Relaxed structures from a DFT study of these cases:
- HfCl4 adsorbed on a full inhibitor layer of ethanethiol (bound by EtSH → C2H5S* + ½ H2; 6.3 per nm²) on bare Ru(0001)
- the reaction [C2H5S]* + HfCl4 → Cl* + [C2H5S]HfCl3 at a full inhibitor layer of ethanethiol (bound by EtSH → C2H5S* + ½ H2; 6.3 per nm²) on bare Ru(0001)
- the reaction HfCl4 → HfCl3* + Cl* at a full inhibitor layer of ethanethiol (bound by EtSH → C2H5S* + ½ H2; 6.3 per nm²) on bare Ru(0001)
- HfCl4 adsorbed on a full inhibitor layer of ethanethiol (bound by EtSH → C2H5S* + ½ H2; 6.3 per nm²), less one molecule per cell, on bare Ru(0001)
- the reaction [C2H5S]* + HfCl4 → Cl* + [C2H5S]HfCl3 at a full inhibitor layer of ethanethiol (bound by EtSH → C2H5S* + ½ H2; 6.3 per nm²), less one molecule per cell, on bare Ru(0001)

They can include metastable forms and reference structures, such as a clean host or a free molecule. Learned potentials proposed many of the starting structures, and made any amorphous part.

A slab (C18Cl4H45HfRu100S9), relaxed in r2SCAN+rVV10 with the first 50 atoms held:
177
Lattice="13.485 0 0 -6.7425 11.6784 0 0 0 30" pbc="T T F"
Ru 0 1.557 6
Ru 2.697 1.557 6
Ru 5.394 1.557 6
Ru 8.091 1.557 6
Ru 10.788 1.557 6
Ru -1.349 3.893 6
Ru 1.348 3.893 6
Ru 4.045 3.893 6
Ru 6.742 3.893 6
Ru 9.439 3.893 6
Ru -2.697 6.229 6
Ru 0 6.229 6
Ru 2.697 6.229 6
Ru 5.394 6.229 6
Ru 8.091 6.229 6
Ru -4.046 8.564 6
Ru -1.349 8.564 6
Ru 1.348 8.564 6
Ru 4.045 8.564 6
Ru 6.742 8.564 6
Ru -5.394 10.9 6
Ru -2.697 10.9 6
Ru 0 10.9 6
Ru 2.697 10.9 6
Ru 5.394 10.9 6
Ru 1.348 0.779 8.126
Ru 4.045 0.779 8.126
Ru 6.742 0.779 8.126
Ru 9.439 0.779 8.126
Ru 12.136 0.779 8.126
Ru 0 3.114 8.126
Ru 2.697 3.114 8.126
Ru 5.394 3.114 8.126
Ru 8.091 3.114 8.126
Ru 10.788 3.114 8.126
Ru -1.349 5.45 8.126
Ru 1.348 5.45 8.126
Ru 4.045 5.45 8.126
Ru 6.742 5.45 8.126
Ru 9.439 5.45 8.126
Ru -2.697 7.786 8.126
Ru 0 7.786 8.126
Ru 2.697 7.786 8.126
Ru 5.394 7.786 8.126
Ru 8.091 7.786 8.126
Ru -4.046 10.121 8.126
Ru -1.349 10.121 8.126
Ru 1.348 10.121 8.126
Ru 4.045 10.121 8.126
Ru 6.742 10.121 8.126
Ru 0.007 1.554 10.229
Ru 2.705 1.551 10.225
Ru 5.42 1.564 10.249
Ru 1.346 3.885 10.223
Ru 4.05 3.888 10.221
Ru -0.008 6.234 10.226
Ru 2.707 6.221 10.222
Ru 5.404 6.232 10.238
Ru -4.055 8.556 10.249
Ru -1.346 8.577 10.25
Ru 1.343 8.566 10.233
Ru 4.051 8.576 10.24
Ru -5.397 10.895 10.237
Ru -2.694 10.9 10.231
Ru 2.701 10.895 10.225
Ru 8.097 1.559 10.27
Ru 10.787 1.577 10.26
Ru -1.376 3.91 10.254
Ru 6.747 3.891 10.25
Ru 9.433 3.904 10.285
Ru -2.711 6.227 10.255
Ru 8.115 6.222 10.291
Ru 6.74 8.562 10.257
Ru 0.001 10.908 10.265
Ru 5.381 10.906 10.251
Ru 1.375 0.791 12.289
Ru 4.061 0.755 12.273
Ru 9.472 0.791 12.31
Ru 12.15 0.797 12.288
Ru 0.009 3.077 12.267
Ru 2.693 3.109 12.284
Ru 5.406 3.102 12.311
Ru -1.312 5.439 12.316
Ru 1.375 5.44 12.269
Ru 4.051 5.403 12.278
Ru 6.735 5.468 12.28
Ru 5.39 7.736 12.313
Ru -2.704 7.793 12.306
Ru 0.015 7.787 12.303
Ru 2.664 7.763 12.272
Ru -4.052 10.146 12.305
Ru -1.358 10.113 12.322
Ru 1.312 10.127 12.321
Ru 6.745 10.096 12.304
Ru 6.773 0.754 12.384
Ru 8.054 3.136 12.384
Ru 10.814 3.137 12.372
Ru 8.07 7.847 12.355
Ru 4.032 10.079 12.373
Ru 9.391 5.501 12.63
S 0.167 6.243 14.025
S 3.945 8.373 14.042
S 0.263 1.69 14.113
S 3.945 3.905 14.061
S -2.816 11.027 14.103
Cl 10.765 0.114 14.32
S -2.915 6.693 14.295
S 7.097 8.98 14.311
S 0.932 11.263 14.334
S 8.244 4.367 14.359
Cl 11.005 3.21 14.819
H 6.609 6.097 14.819
Hf 8.855 1.845 14.951
H 6.029 4.445 15.147
H -0.532 9.586 15.159
C 6.847 5.141 15.303
H 2.511 0.735 15.371
H 4.173 1.35 15.402
H 0.314 3.638 15.436
H -6.113 11.051 15.424
H 1.865 2.788 15.493
H 2.553 5.193 15.464
H -4.624 10.116 15.5
C 3.548 0.473 15.57
C 0.788 2.67 15.588
C 3.578 4.854 15.621
H 4.231 5.722 15.552
H 8.604 7.279 15.573
H -3.617 8.507 15.626
C -5.698 10.063 15.635
C -0.119 10.479 15.629
C -3.815 7.439 15.71
C 3.946 9.075 15.749
C 0.277 6.889 15.755
H 1.219 7.441 15.767
H -0.543 7.606 15.805
H 3.055 9.701 15.789
H 4.815 9.731 15.766
H -0.916 11.192 15.788
Cl 6.724 2.045 16.13
H -0.733 5.247 16.73
C 7.152 5.3 16.78
H 3.152 7.362 16.826
H 4.921 7.459 16.794
H 1.36 9.419 16.821
H -0.737 1.886 16.902
C 0.346 2.02 16.881
C 3.783 4.087 16.909
H 1.029 5.185 16.877
C 0.168 5.851 16.85
C 4.003 8.045 16.851
C 0.605 10.199 16.926
H 0.813 1.043 17.023
H 3.079 3.262 17.019
H 4.791 3.677 16.976
H -3.317 5.785 17.028
H 7.89 6.07 16.977
C -3.274 6.876 17.013
C 7.402 9.583 17.021
H -3.141 10.481 16.988
C -2.992 11.563 16.959
Cl 9.749 1.34 17.176
H 7.497 4.362 17.215
H -2.236 7.174 17.163
H 7.683 8.542 17.187
H 6.33 9.672 17.198
H 4.746 0.103 17.346
H 6.231 5.584 17.298
H 1.082 11.095 17.322
H 3.028 0.331 17.648
H 0.627 2.652 17.73
H -0.126 9.847 17.661
H 3.638 4.765 17.757
H 0.109 6.356 17.819
H 3.991 8.561 17.816
H -5.577 10.19 17.778
H -3.849 7.256 17.862

A slab (C18H45Ru100S9), relaxed in r2SCAN+rVV10 with the first 50 atoms held:
172
Lattice="13.485 0 0 -6.7425 11.6784 0 0 0 25" pbc="T T F"
Ru 0 1.557 6
Ru 2.697 1.557 6
Ru 5.394 1.557 6
Ru 8.091 1.557 6
Ru 10.788 1.557 6
Ru -1.349 3.893 6
Ru 1.348 3.893 6
Ru 4.045 3.893 6
Ru 6.742 3.893 6
Ru 9.439 3.893 6
Ru -2.697 6.229 6
Ru 0 6.229 6
Ru 2.697 6.229 6
Ru 5.394 6.229 6
Ru 8.091 6.229 6
Ru -4.046 8.564 6
Ru -1.349 8.564 6
Ru 1.348 8.564 6
Ru 4.045 8.564 6
Ru 6.742 8.564 6
Ru -5.394 10.9 6
Ru -2.697 10.9 6
Ru 0 10.9 6
Ru 2.697 10.9 6
Ru 5.394 10.9 6
Ru 1.348 0.779 8.126
Ru 4.045 0.779 8.126
Ru 6.742 0.779 8.126
Ru 9.439 0.779 8.126
Ru 12.136 0.779 8.126
Ru 0 3.114 8.126
Ru 2.697 3.114 8.126
Ru 5.394 3.114 8.126
Ru 8.091 3.114 8.126
Ru 10.788 3.114 8.126
Ru -1.349 5.45 8.126
Ru 1.348 5.45 8.126
Ru 4.045 5.45 8.126
Ru 6.742 5.45 8.126
Ru 9.439 5.45 8.126
Ru -2.697 7.786 8.126
Ru 0 7.786 8.126
Ru 2.697 7.786 8.126
Ru 5.394 7.786 8.126
Ru 8.091 7.786 8.126
Ru -4.046 10.121 8.126
Ru -1.349 10.121 8.126
Ru 1.348 10.121 8.126
Ru 4.045 10.121 8.126
Ru 6.742 10.121 8.126
Ru -0.012 1.561 10.235
Ru -1.349 3.903 10.239
Ru 1.348 3.882 10.232
Ru 4.046 3.884 10.234
Ru 6.733 3.896 10.23
Ru 9.429 3.897 10.235
Ru -2.706 6.23 10.25
Ru -0.006 6.226 10.244
Ru 2.704 6.226 10.248
Ru 8.088 6.219 10.237
Ru -4.045 8.551 10.234
Ru -1.346 8.571 10.247
Ru 4.054 8.57 10.231
Ru 6.755 8.567 10.24
Ru -2.703 10.894 10.238
Ru 0.007 10.895 10.237
Ru 5.4 10.905 10.232
Ru 8.083 1.547 10.258
Ru 2.698 1.554 10.254
Ru 5.398 1.559 10.269
Ru 10.797 1.552 10.253
Ru 5.396 6.226 10.255
Ru 1.356 8.585 10.266
Ru -5.399 10.892 10.257
Ru 2.696 10.882 10.272
Ru 4.005 0.746 12.331
Ru 1.344 0.782 12.306
Ru 6.738 0.803 12.334
Ru 9.436 0.808 12.311
Ru 12.135 0.764 12.32
Ru -0.014 3.138 12.308
Ru 2.71 3.115 12.31
Ru 5.427 3.091 12.334
Ru 8.106 3.126 12.301
Ru 10.757 3.154 12.307
Ru -1.357 5.442 12.28
Ru 1.326 5.439 12.298
Ru 6.767 5.443 12.274
Ru 4.071 5.457 12.326
Ru 9.448 5.493 12.346
Ru -2.69 7.744 12.332
Ru 2.69 7.728 12.315
Ru -0.011 7.772 12.312
Ru 5.4 7.76 12.282
Ru 8.04 7.796 12.32
Ru -4.02 10.129 12.312
Ru -1.328 10.106 12.288
Ru 4.052 10.126 12.307
Ru 6.726 10.067 12.333
Ru 1.443 10.115 12.573
S -0.103 1.656 14.046
S 4.056 3.866 14.024
S 9.419 2.504 14.127
S 1.386 6.892 14.083
S -0.123 10.847 14.072
S -3.372 6.635 14.316
S 7.264 8.843 14.281
S 3.022 9.845 14.342
S -3.291 11.14 14.291
H 5.064 7.604 14.413
H 6.833 5.935 14.958
H -1.085 6.05 14.973
H -2.192 4.673 15.099
C 5.903 7.874 15.091
H -5.526 11.311 15.205
H 10.676 0.193 15.285
C -2.078 5.739 15.307
H 8.815 4.444 15.393
H 8.931 0.116 15.496
H 11.756 2.49 15.512
H 7.589 3.174 15.501
H 3.123 6.152 15.489
H 4.558 1.53 15.624
C 8.656 3.381 15.589
H -1.149 9.404 15.649
C 3.111 11.22 15.579
C -4.534 11.522 15.598
C -0.687 2.232 15.713
C 6.471 6.627 15.73
C 2.234 6.744 15.714
C -0.241 10.005 15.734
H 2.283 0.913 15.805
C 3.813 3.539 15.84
H 5.465 8.562 15.818
H 0.629 9.348 15.77
H -0.134 3.151 15.915
H 2.744 3.339 15.939
H 2.55 7.759 15.963
C 4.669 2.382 16.298
H 5.724 2.657 16.308
H 5.704 6.111 16.316
H 4.052 4.464 16.367
H 7.314 6.867 16.382
H 12.599 0.221 16.491
H 0.988 5.142 16.455
H -4.245 9.608 16.538
C -0.556 1.209 16.821
C -2.295 6.056 16.777
C 1.35 6.123 16.77
C -4.23 10.664 16.813
H -1.181 11.622 16.798
C 9.226 2.934 16.917
C -0.305 10.981 16.886
H 0.578 11.62 16.93
H 10.293 3.153 16.992
H 0.482 6.752 16.974
H -2.134 7.118 16.978
H 4.228 10.054 17.024
C 3.303 10.631 16.963
H 9.086 1.863 17.073
H -3.316 5.813 17.082
H 0.47 1.12 17.173
H 2.478 9.967 17.234
H -3.252 10.895 17.239
H 4.382 2.075 17.309
H -1.606 5.479 17.401
H -4.986 10.822 17.59
H 12.304 1.505 17.669
H 8.721 3.463 17.731
H 1.908 6 17.703
H 3.357 11.424 17.715
H -0.376 10.435 17.831

A slab (C16ClH40Ru100S8), relaxed in r2SCAN+rVV10 with the first 50 atoms held:
165
Lattice="13.485 0 0 -6.7425 11.6784 0 0 0 30" pbc="T T F"
Ru 0 1.557 6
Ru 2.697 1.557 6
Ru 5.394 1.557 6
Ru 8.091 1.557 6
Ru 10.788 1.557 6
Ru -1.349 3.893 6
Ru 1.348 3.893 6
Ru 4.045 3.893 6
Ru 6.742 3.893 6
Ru 9.439 3.893 6
Ru -2.697 6.229 6
Ru 0 6.229 6
Ru 2.697 6.229 6
Ru 5.394 6.229 6
Ru 8.091 6.229 6
Ru -4.046 8.564 6
Ru -1.349 8.564 6
Ru 1.348 8.564 6
Ru 4.045 8.564 6
Ru 6.742 8.564 6
Ru -5.394 10.9 6
Ru -2.697 10.9 6
Ru 0 10.9 6
Ru 2.697 10.9 6
Ru 5.394 10.9 6
Ru 1.348 0.779 8.126
Ru 4.045 0.779 8.126
Ru 6.742 0.779 8.126
Ru 9.439 0.779 8.126
Ru 12.136 0.779 8.126
Ru 0 3.114 8.126
Ru 2.697 3.114 8.126
Ru 5.394 3.114 8.126
Ru 8.091 3.114 8.126
Ru 10.788 3.114 8.126
Ru -1.349 5.45 8.126
Ru 1.348 5.45 8.126
Ru 4.045 5.45 8.126
Ru 6.742 5.45 8.126
Ru 9.439 5.45 8.126
Ru -2.697 7.786 8.126
Ru 0 7.786 8.126
Ru 2.697 7.786 8.126
Ru 5.394 7.786 8.126
Ru 8.091 7.786 8.126
Ru -4.046 10.121 8.126
Ru -1.349 10.121 8.126
Ru 1.348 10.121 8.126
Ru 4.045 10.121 8.126
Ru 6.742 10.121 8.126
Ru -0.01 1.562 10.233
Ru -1.352 3.902 10.235
Ru 1.347 3.88 10.233
Ru 4.048 3.885 10.231
Ru 9.431 3.898 10.235
Ru -2.704 6.236 10.246
Ru -0.004 6.228 10.244
Ru 2.704 6.231 10.242
Ru 5.387 6.228 10.247
Ru 8.093 6.223 10.244
Ru -4.046 8.554 10.247
Ru 4.048 8.574 10.236
Ru 6.743 8.569 10.248
Ru -2.703 10.893 10.248
Ru 0.007 10.898 10.237
Ru 5.401 10.903 10.241
Ru 2.697 1.55 10.258
Ru 8.086 1.548 10.255
Ru 5.39 1.554 10.262
Ru 10.796 1.551 10.259
Ru 6.738 3.891 10.25
Ru -1.346 8.569 10.252
Ru 1.352 8.589 10.271
Ru -5.393 10.887 10.252
Ru 2.695 10.88 10.277
Ru 3.992 0.742 12.346
Ru 1.333 0.779 12.306
Ru 6.733 0.821 12.332
Ru 9.425 0.829 12.322
Ru 12.123 0.758 12.327
Ru -0.011 3.142 12.296
Ru 2.702 3.111 12.319
Ru 5.413 3.096 12.32
Ru 8.109 3.114 12.288
Ru 10.742 3.157 12.303
Ru -1.355 5.444 12.282
Ru 1.334 5.436 12.288
Ru 4.056 5.445 12.306
Ru 6.759 5.466 12.287
Ru 9.485 5.479 12.333
Ru 2.687 7.733 12.311
Ru -2.696 7.75 12.331
Ru -0.003 7.769 12.318
Ru 5.411 7.774 12.294
Ru 8.057 7.802 12.294
Ru -4.05 10.118 12.319
Ru -1.337 10.103 12.301
Ru 4.071 10.104 12.321
Ru 6.733 10.106 12.282
Ru 1.447 10.121 12.605
S -0.019 1.656 14.018
S 4.1 3.902 14.023
S -0.131 10.97 14.021
S 1.403 6.864 14.082
S 9.559 2.373 14.181
S -3.32 6.605 14.308
Cl 6.675 7.009 14.287
S 3.045 9.757 14.348
S -3.38 11.062 14.321
H -1.255 5.216 14.498
H 7.326 3.133 14.885
H -5.698 11.213 15.045
C -1.857 5.862 15.168
H 4.202 11.657 15.239
C 8.319 3.221 15.329
H 8.605 4.274 15.317
H -1.227 6.709 15.437
H 3.247 6.316 15.456
H 9.223 0.098 15.554
H 5.596 1.943 15.597
C -4.747 11.112 15.567
C 3.332 11.1 15.583
H -0.244 3.347 15.665
C 2.262 6.714 15.71
H -4.825 8.961 15.736
H -1.564 9 15.668
C 0.105 2.319 15.751
C 4.509 3.785 15.823
H 0.152 8.597 15.798
C -0.273 10.706 15.842
H 3.909 1.724 16.032
H 1.177 2.328 15.966
H 5.377 4.438 15.953
H 10.751 4.11 16.064
H 2.39 7.74 16.06
H -1.059 11.399 16.149
H 2.154 0.316 16.193
C 4.786 2.35 16.207
C -0.626 9.271 16.157
H 1.33 4.85 16.269
H 0.678 11.016 16.278
H 3.661 4.204 16.366
C -2.298 5.059 16.376
C -4.699 9.832 16.383
H 11.718 1.602 16.524
H 8.004 1.58 16.708
C 8.377 2.606 16.711
C 1.498 5.846 16.682
H 13.06 0.473 16.755
C -0.703 1.528 16.753
H 0.527 6.282 16.925
H -3.747 9.729 16.908
H 4.389 9.788 16.941
H -1.445 4.842 17.026
H -3.041 5.609 16.959
C 3.545 10.482 16.95
H 9.395 2.597 17.108
H -5.502 9.829 17.126
H -0.738 9.143 17.238
H 5.063 2.282 17.263
H 2.662 9.928 17.282
H 7.75 3.185 17.396
H 2.061 5.744 17.615
H 3.751 11.26 17.691
H -0.541 1.926 17.759
